Relaxed structures from a DFT study of N on O's site in amorphous In-Ga-Zn oxide (In:Ga:Zn = 1:2:1)

They can include metastable forms and reference structures, such as a clean host or a free molecule. Learned potentials proposed many of the starting structures, and made any amorphous part.

A periodic cell (Ga36In18NO98Zn18, charge -1), relaxed in HSE06:
171
Lattice="13.0226 0 0 0 13.0226 0 0 0 13.0226" pbc="T T T"
O 11.002 12.975 0.149
Zn 7.099 1.548 0.313
O 0.892 12.184 0.274
O 2.077 6.512 0.431
O 6.492 9.174 0.47
Ga 6 7.395 0.57
Zn 9.014 6.881 0.689
O 4.06 11.129 0.819
O 10.881 2.901 0.894
O 7.334 3.588 0.953
Ga 10.886 9.16 0.998
O 6.016 0 1.056
Zn 2.194 11.03 1.197
O 1.443 9.293 1.356
O 8.621 1.26 1.598
O 9.898 5.399 1.648
O 11.912 7.681 1.567
In 12.327 12.195 1.618
O 4.541 2.446 1.689
O 9.263 8.572 1.711
In 5.936 10.841 1.801
In 9.13 3.229 2.138
In 5.53 4.421 2.051
O 11.629 10.39 2.082
In 1.598 5.602 2.209
O 5.744 6.581 2.202
O 8.014 11.381 2.269
Zn 12.397 2.939 2.365
O 12.748 4.846 2.448
Ga 11.447 6.119 2.398
O 1.302 2.314 2.596
Zn 5.032 0.682 2.665
O 3.276 4.586 2.661
Zn 0.236 8.617 2.7
Ga 3.068 2.779 2.846
Ga 8.189 0.096 2.897
Ga 8.465 9.693 2.939
O 12.261 0.792 2.988
O 1.094 11.899 3.067
O 6.713 9.229 3.196
O 1.191 7.077 3.527
Ga 1.15 0.735 3.566
O 10.735 3.006 3.62
Ga 5.683 7.799 3.639
O 5.114 11.753 3.551
O 4.08 8.678 3.75
O 6.73 0.855 3.799
O 3.375 1.174 3.761
O 8.137 3.928 3.883
O 5.33 3.774 4.009
O 9.617 0.049 4.123
O 11.082 6.466 4.24
Ga 10.982 1.282 4.284
Zn 3.803 10.571 4.317
O 12.588 9.186 4.485
O 9.407 9.834 4.505
Ga 0.458 10.849 4.511
Zn 10.774 8.52 4.723
In 9.726 4.851 4.813
In 2.605 7.782 4.878
In 6.802 2.672 5.023
O 5.945 6.688 5.059
O 2.065 10.106 5.089
Ga 4.949 5.125 5.205
Ga 5.833 12.522 5.151
Zn 12.847 6.03 5.34
O 1.237 0.805 5.388
O 0.606 4.244 5.532
O 3.258 5.681 5.532
In 9.256 11.634 5.59
O 12.465 11.521 5.823
In 3.261 0.903 5.919
O 11.67 1.257 5.96
O 4.035 11.915 5.96
O 5.464 1.17 6.128
O 8.926 6.298 6.158
O 1.04 7.312 6.197
N 7.313 12.093 6.165
Zn 12.263 3.108 6.327
O 10.389 3.691 6.313
Ga 2.216 4.354 6.361
Zn 12.9 8.889 6.548
O 8.013 2.062 6.585
O 3.267 2.878 6.611
O 6.009 4.391 6.562
Zn 7.079 6.114 6.627
Ga 12.987 0.04 6.663
O 3.626 8.586 6.667
O 10.895 8.597 6.873
O 11.818 5.991 7.145
In 2.682 10.663 7.124
Ga 10.251 6.824 7.319
Ga 7.013 0.726 7.479
Ga 9.388 2.859 7.525
O 10.198 11.552 7.487
O 1.604 12.527 7.588
Zn 4.935 3.099 7.66
Zn 7.118 10.941 7.716
In 2.158 7.34 7.945
Ga 4.997 8.442 7.871
O 1.12 9.405 7.948
O 8.39 9.473 8.027
O 2.095 5.148 8.075
O 6.459 7.347 8.064
Ga 10.186 9.824 8.11
O 12.519 3.288 8.212
O 5.406 10.196 8.241
O 12.29 0.283 8.503
O 9.55 1.458 8.712
O 6.112 1.895 8.724
In 12.905 5.23 8.792
O 7.487 12.524 8.788
Ga 10.475 12.925 8.753
O 9.132 4.014 8.962
O 9.257 6.87 8.961
Ga 7.835 8.059 9.011
O 3.816 7.825 9.117
O 2.889 11.023 9.271
O 0.729 7.064 9.434
Ga 1.353 12.181 9.387
O 4.14 3.454 9.518
In 12.818 2.027 9.738
Ga 2.699 4.52 9.773
O 10.867 9.361 9.758
Ga 4.589 10.781 9.816
Ga 9.678 5.377 10.041
In 0.845 9.024 10.075
O 11.442 5.779 10.19
Ga 5.596 2.659 10.306
O 1.039 3.852 10.305
O 0.346 10.985 10.357
O 10.259 12.175 10.407
O 1.254 0.656 10.479
In 8.968 2.561 10.516
Zn 6.991 12.779 10.55
O 5.096 12.282 10.696
O 7.018 3.677 10.843
O 3.227 5.923 10.812
O 8.014 8.653 10.777
Ga 3.915 7.852 10.942
O 5.216 9.365 10.855
Zn 11.616 10.966 10.916
O 11.06 2.202 10.976
Ga 9.83 8.812 11.179
O 2.444 8.83 11.467
O 8.158 0.993 11.682
O 9.225 4.569 11.67
Ga 12.024 6.705 11.694
Ga 6.777 9.685 11.76
O 12.936 8.258 11.919
O 7.51 11.336 11.888
O 5.328 1.835 11.955
Zn 0.761 3.918 12.25
O 10.28 7.351 12.178
Ga 1.337 0.647 12.345
In 9.304 12.239 12.27
Ga 7.091 4.609 12.409
O 10.39 10.128 12.417
Ga 3.516 5.577 12.59
O 4.546 7.209 12.555
In 4.576 12.732 12.604
Ga 11.412 1.67 12.684
O 0.198 2.032 12.709
O 12.46 5.251 12.693
O 2.628 3.903 12.791
O 3.017 1.022 12.884
Ga 3.977 2.677 12.944
Zn 10.696 4.557 12.921
O 7.368 6.389 12.855
Ga 1.517 8.201 12.94
O 5.119 4.561 12.972
